Relaxed surfaces of LiAcN (P4/nmm)

Miller indices refer to the conventional cell with roughly a = 3.9 Å, c = 8.4 Å. A slab's termination, or an adsorbate's site, needn't be the most stable one. Unless it was free, the lattice is the bulk crystal's, which may come from another functional.

A (110) slab with OH added as an adsorbate (6 Ac, 1 H, 6 Li, 6 N and 1 O atoms), relaxed in RPBE with the first 12 atoms held:
20
Lattice="5.4813 0 0 0 8.2933 0 0 0 21.2813" pbc="T T F"
Li 0 1.037 6.525
Li 2.741 7.256 6.525
Ac 2.741 2.861 6.688
Ac 0 5.432 6.688
N 0 3.03 6.801
N 2.741 5.263 6.801
Li 2.741 0.851 9.391
Ac 0 2.754 9.391
N 2.741 2.919 9.391
N 0 5.374 9.391
Ac 2.741 5.539 9.391
Li 0 7.442 9.391
N 5.353 3.001 11.997
N 2.64 5.225 11.988
Ac 2.756 2.849 12.083
Ac 0.022 5.458 12.097
Li 5.363 0.936 12.353
Li 2.922 7.186 12.453
O 4.518 7.816 13.331
H 4.492 7.867 14.3

A (110) slab with OH added as an adsorbate (6 Ac, 1 H, 6 Li, 6 N and 1 O atoms), relaxed in RPBE with the first 12 atoms held:
20
Lattice="5.4813 0 0 0 8.2933 0 0 0 21.2813" pbc="T T F"
Li 0 1.037 6.525
Li 2.741 7.256 6.525
Ac 2.741 2.861 6.688
Ac 0 5.432 6.688
N 0 3.03 6.801
N 2.741 5.263 6.801
Li 2.741 0.851 9.391
Ac 0 2.754 9.391
N 2.741 2.919 9.391
N 0 5.374 9.391
Ac 2.741 5.539 9.391
Li 0 7.442 9.391
N 5.471 3.054 11.99
N 2.751 5.239 11.99
Ac 2.745 2.84 12.086
Ac 5.477 5.453 12.086
Li 5.356 1.034 12.386
Li 2.866 7.259 12.386
O 4.111 0 13.332
H 4.111 0 14.302

A (110) slab (10 Ac, 10 Li and 10 N atoms), relaxed in r2SCAN+rVV10:
30
Lattice="5.4919 0 0 0 8.358 0 0 0 26.7838" pbc="T T F"
Li 2.746 1.107 7.811
Li 0 7.251 7.811
Ac 0 2.914 7.996
Ac 2.746 5.443 7.996
N 2.746 3.043 8.144
N 0 5.315 8.144
N 0 2.964 10.536
N 2.746 5.394 10.536
Li 0 0.902 10.589
Li 2.746 7.456 10.589
Ac 2.746 2.814 10.676
Ac 0 5.544 10.676
Li 2.746 0.903 13.392
Ac 0 2.825 13.392
N 2.746 3.049 13.392
N 0 5.309 13.392
Ac 2.746 5.533 13.392
Li 0 7.455 13.392
Ac 2.746 2.814 16.108
Ac 0 5.544 16.108
Li 0 0.902 16.194
N 0 2.964 16.248
N 2.746 5.394 16.248
Li 2.746 7.456 16.194
N 2.746 3.043 18.64
N 0 5.315 18.64
Ac 0 2.914 18.788
Ac 2.746 5.443 18.788
Li 2.746 1.107 18.973
Li 0 7.251 18.973

A (110) slab with Ac2N2 beyond the crystal's formula (16 Ac, 14 Li and 16 N atoms), relaxed in r2SCAN+rVV10:
46
Lattice="8.358 0 0 0 10.9838 0 0 0 24.0378" pbc="T T F"
Li 7.195 0 7.708
Ac 2.97 0 7.912
Li 1.055 2.59 7.868
Ac 5.382 2.94 7.944
Ac 5.382 8.044 7.944
Li 1.055 8.393 7.868
N 5.319 0 8.112
Ac 2.662 5.492 8.114
N 2.958 2.747 8.177
N 4.989 5.492 8.175
N 2.958 8.237 8.177
N 2.995 0 10.431
N 5.364 2.773 10.449
N 5.364 8.211 10.449
Li 0.913 0 10.53
Ac 5.548 0 10.552
Li 7.43 2.751 10.563
N 2.901 5.492 10.599
Ac 5.491 5.492 10.639
Li 7.43 8.233 10.563
Ac 2.813 2.691 10.68
Ac 2.813 8.293 10.68
Li 0.886 5.492 10.804
Li 7.472 5.492 13.234
Ac 5.545 2.691 13.358
Ac 2.867 5.492 13.399
N 5.457 5.492 13.439
Ac 5.545 8.293 13.358
Ac 2.81 0 13.486
Li 7.445 0 13.508
Li 0.928 2.751 13.475
Li 0.928 8.233 13.475
N 5.363 0 13.606
N 2.994 2.773 13.589
N 2.994 8.211 13.589
N 3.039 0 15.926
N 5.4 2.747 15.861
N 3.369 5.492 15.862
Ac 5.696 5.492 15.924
N 5.4 8.237 15.861
Ac 5.388 0 16.126
Ac 2.976 2.94 16.094
Ac 2.976 8.044 16.094
Li 7.303 2.59 16.17
Li 7.303 8.393 16.17
Li 1.163 0 16.33

A (110) slab with Ac2N2 beyond the crystal's formula (16 Ac, 14 Li and 16 N atoms), relaxed in r2SCAN+rVV10:
46
Lattice="5.4919 0 0 0 16.716 0 0 0 26.7838" pbc="T T F"
Ac 0 3.05 7.987
Li 0 7.392 8.007
Ac 2.746 5.617 8.077
N 2.746 3.32 8.202
N 0 5.46 8.222
Li 0 9.494 10.36
N 0 3.012 10.456
Ac 2.746 2.888 10.619
N 2.746 5.462 10.589
Ac 2.746 11.279 10.617
Li 2.746 15.652 10.561
Li 0 1.002 10.708
Li 2.746 7.508 10.727
Ac 0 13.822 10.673
Ac 0 5.597 10.763
N 0 11.423 10.818
N 2.746 13.696 10.859
N 2.746 11.326 13.18
N 0 13.726 13.187
Li 2.746 9.267 13.254
Ac 0 11.16 13.299
Ac 2.746 13.864 13.337
Li 0 15.785 13.337
Li 2.746 0.931 13.447
Ac 0 2.852 13.446
Ac 2.746 5.556 13.485
Li 0 7.449 13.529
N 2.746 2.99 13.597
N 0 5.39 13.604
N 0 3.02 15.924
N 2.746 5.293 15.966
Ac 2.746 11.119 16.021
Ac 2.746 2.894 16.111
Li 0 9.208 16.057
Li 2.746 15.714 16.075
Li 0 1.064 16.223
Ac 0 5.437 16.166
N 0 11.253 16.195
Ac 0 13.828 16.165
N 2.746 13.704 16.328
Li 2.746 7.222 16.423
N 2.746 11.256 18.562
N 0 13.396 18.582
Ac 0 11.099 18.707
Li 2.746 9.324 18.777
Ac 2.746 13.666 18.797

A (110) slab with Ac2 beyond the crystal's formula (20 Ac, 18 Li and 18 N atoms), relaxed in r2SCAN+rVV10:
56
Lattice="10.0008 0 0 3.9692 9.1794 0 0 0 26.7838" pbc="T T F"
Li 9.395 2.821 7.941
Li 6.297 7.471 7.947
Ac 6.119 0.537 7.997
Ac 2.33 1.448 8.015
Ac 2.919 5.398 8.026
Li 13.132 8.633 7.982
Ac 9.317 6.098 8.099
N 10.935 4.057 8.196
N 11.386 7.488 8.155
N 7.945 8.605 8.151
N 2.465 1.622 10.425
N 6.01 0.669 10.484
N 2.998 5.223 10.537
Li 0.689 0.461 10.576
Li 7.754 1.793 10.575
N 9.436 6.193 10.584
Li 4.726 6.396 10.595
Ac 4.639 3.043 10.701
Ac 10.841 3.805 10.715
Li 7.704 5.066 10.709
Ac 11.604 7.635 10.747
Ac 7.803 8.432 10.717
N 4.462 2.937 13.212
Li 6.267 4.12 13.327
Ac 6.136 0.757 13.387
Ac 2.353 1.547 13.401
Ac 3.124 5.338 13.383
Ac 9.342 6.127 13.397
Li 6.188 7.366 13.389
N 11.442 7.476 13.381
N 8.005 8.588 13.402
Li 13.259 8.698 13.395
Li 9.211 2.765 13.456
N 11.016 3.948 13.572
Ac 7.843 8.429 16.036
Li 7.774 1.818 16.074
Ac 4.637 3.08 16.069
Ac 10.839 3.841 16.083
Ac 11.644 7.632 16.067
Li 0.751 0.489 16.189
N 6.041 0.691 16.2
N 2.479 1.661 16.246
Li 7.724 5.092 16.209
Li 4.788 6.424 16.207
N 9.468 6.216 16.3
N 3.012 5.262 16.359
N 4.543 2.828 18.588
N 11.502 7.459 18.633
N 8.061 8.576 18.629
Ac 6.161 0.787 18.684
Ac 2.559 1.486 18.758
Li 6.083 4.064 18.843
Ac 3.147 5.437 18.769
Ac 9.359 6.347 18.787
Li 6.316 7.431 18.801
Li 13.15 8.593 18.837

A (110) slab with Ac4N4 beyond the crystal's formula (20 Ac, 16 Li and 20 N atoms), relaxed in r2SCAN+rVV10:
56
Lattice="8.358 0 0 0 10.9838 0 0 0 26.7838" pbc="T T F"
Li 7.159 0.169 7.628
Li 1.199 2.577 7.628
Ac 5.332 3.071 7.875
Ac 3.026 10.658 7.875
N 2.971 3.037 8.099
Ac 2.716 5.668 8.124
Ac 5.642 8.062 8.124
N 5.387 10.692 8.099
N 5.063 5.493 8.242
N 3.295 8.237 8.242
N 5.365 2.774 10.403
N 2.993 10.955 10.403
Li 0.943 0.002 10.497
Li 7.415 2.744 10.497
Ac 5.555 0.051 10.572
Ac 2.803 2.695 10.572
N 2.893 5.538 10.699
Ac 5.521 5.464 10.715
N 5.465 8.191 10.699
Ac 2.837 8.266 10.715
Li 0.892 5.479 10.881
Li 7.466 8.25 10.881
Li 0.928 2.756 13.315
N 3.052 2.778 13.347
N 5.306 10.951 13.347
Li 7.43 10.973 13.315
Ac 5.518 2.758 13.383
Ac 2.84 5.48 13.401
N 5.306 5.46 13.437
Ac 5.518 8.25 13.401
N 3.052 8.27 13.437
Ac 2.84 10.972 13.383
Li 7.43 5.482 13.469
Li 0.928 8.248 13.469
Li 7.466 2.759 15.902
Li 0.892 10.971 15.902
N 2.893 0.046 16.085
N 5.465 2.7 16.085
Ac 2.837 2.774 16.069
Ac 5.521 10.956 16.069
Ac 5.555 5.543 16.212
Ac 2.803 8.187 16.212
Li 0.943 5.494 16.287
Li 7.415 8.236 16.287
N 2.993 5.463 16.381
N 5.365 8.266 16.381
N 5.063 0.001 18.542
N 3.295 2.745 18.542
Ac 2.716 0.176 18.66
Ac 5.642 2.57 18.66
N 5.387 5.2 18.685
N 2.971 8.529 18.685
Ac 3.026 5.167 18.909
Ac 5.332 8.563 18.909
Li 7.159 5.66 19.155
Li 1.199 8.069 19.155

A (110) slab with Ac8N4 beyond the crystal's formula (20 Ac, 12 Li and 16 N atoms), relaxed in r2SCAN+rVV10:
48
Lattice="8.358 0 0 0 10.9838 0 0 0 26.7838" pbc="T T F"
Ac 2.46 4.95 8.058
Ac 5.898 8.78 8.058
Ac 2.663 0.331 8.203
Ac 5.695 2.415 8.203
N 5.069 0.024 8.291
N 3.289 2.722 8.291
N 2.915 5.426 10.381
N 5.443 8.304 10.381
Ac 5.504 5.488 10.635
Ac 2.854 8.241 10.635
N 2.886 0.028 10.68
N 5.472 2.718 10.68
Li 0.824 5.52 10.706
Li 7.534 8.209 10.706
Ac 5.524 0.006 10.882
Ac 2.834 2.74 10.882
Li 7.553 2.776 10.868
Li 0.805 10.954 10.868
N 5.343 5.505 13.16
Li 7.497 5.5 13.225
Li 0.861 8.23 13.225
N 3.015 8.225 13.16
Ac 2.811 5.489 13.348
Ac 5.547 8.241 13.348
Ac 5.547 2.749 13.435
Ac 2.811 10.98 13.435
N 5.343 0.013 13.624
Li 7.497 0.008 13.559
Li 0.861 2.738 13.559
N 3.015 2.733 13.624
Li 0.805 5.462 15.915
Ac 5.524 5.498 15.902
Ac 2.834 8.232 15.902
Li 7.553 8.268 15.915
Li 0.824 0.028 16.078
Ac 2.854 2.75 16.148
Li 7.534 2.718 16.078
N 2.886 5.52 16.104
N 5.472 8.21 16.104
Ac 5.504 10.98 16.148
N 5.443 2.812 16.403
N 2.915 10.918 16.403
N 5.069 5.516 18.492
N 3.289 8.214 18.492
Ac 2.663 5.823 18.58
Ac 5.695 7.907 18.58
Ac 5.898 3.288 18.726
Ac 2.46 10.442 18.726

A (110) slab (6 Ac, 6 Li and 6 N atoms), relaxed in RPBE:
18
Lattice="5.4919 0 0 0 8.358 0 0 0 21.2919" pbc="T T F"
Li 0 1.058 7.78
Li 2.746 7.3 7.78
Ac 2.746 2.893 7.948
Ac 0 5.465 7.948
N 0 3.06 8.061
N 2.746 5.298 8.061
Li 2.746 0.864 10.646
Ac 0 2.782 10.646
N 2.746 2.946 10.646
N 0 5.412 10.646
Ac 2.746 5.576 10.646
Li 0 7.494 10.646
N 0 3.06 13.231
N 2.746 5.298 13.231
Ac 2.746 2.893 13.343
Ac 0 5.465 13.343
Li 0 1.058 13.512
Li 2.746 7.3 13.512

A (110) slab with N added as an adsorbate (6 Ac, 6 Li and 7 N atoms), relaxed in RPBE with the first 12 atoms held:
19
Lattice="5.4919 0 0 0 8.358 0 0 0 21.2919" pbc="T T F"
Li 0 1.058 6.53
Li 2.746 7.3 6.53
Ac 2.746 2.893 6.698
Ac 0 5.465 6.698
N 0 3.06 6.811
N 2.746 5.298 6.811
Li 2.746 0.864 9.396
Ac 0 2.782 9.396
N 2.746 2.946 9.396
N 0 5.412 9.396
Ac 2.746 5.576 9.396
Li 0 7.494 9.396
N 0 8.101 11.211
N 0 3.199 11.979
N 2.746 5.477 11.963
Li 2.746 7.509 11.983
Ac 0 5.766 12.059
Li 0 1.274 12.246
Ac 2.746 3.129 12.17

A (110) slab with N added as an adsorbate (6 Ac, 6 Li and 7 N atoms), relaxed in RPBE with the first 12 atoms held:
19
Lattice="5.4919 0 0 0 8.358 0 0 0 21.2919" pbc="T T F"
Li 0 1.058 6.53
Li 2.746 7.3 6.53
Ac 2.746 2.893 6.698
Ac 0 5.465 6.698
N 0 3.06 6.811
N 2.746 5.298 6.811
Li 2.746 0.864 9.396
Ac 0 2.782 9.396
N 2.746 2.946 9.396
N 0 5.412 9.396
Ac 2.746 5.576 9.396
Li 0 7.494 9.396
N 1.378 8.349 10.709
Li 0.235 0.995 11.874
N 5.406 3.063 11.948
N 2.843 5.291 11.948
Li 2.531 7.36 11.877
Ac 2.771 2.864 12.037
Ac 5.47 5.499 12.032

A (110) slab with C added as an adsorbate (6 Ac, 1 C, 6 Li and 6 N atoms), relaxed in RPBE with the first 12 atoms held:
19
Lattice="5.4919 0 0 0 8.358 0 0 0 21.2919" pbc="T T F"
Li 0 1.058 6.53
Li 2.746 7.3 6.53
Ac 2.746 2.893 6.698
Ac 0 5.465 6.698
N 0 3.06 6.811
N 2.746 5.298 6.811
Li 2.746 0.864 9.396
Ac 0 2.782 9.396
N 2.746 2.946 9.396
N 0 5.412 9.396
Ac 2.746 5.576 9.396
Li 0 7.494 9.396
N 5.465 2.761 12.008
N 2.593 5.344 11.999
Ac 0.041 5.645 12.106
Li 5.471 0.765 12.158
Li 2.745 7.366 12.231
Ac 2.727 2.961 12.274
C 5.486 3.165 13.218
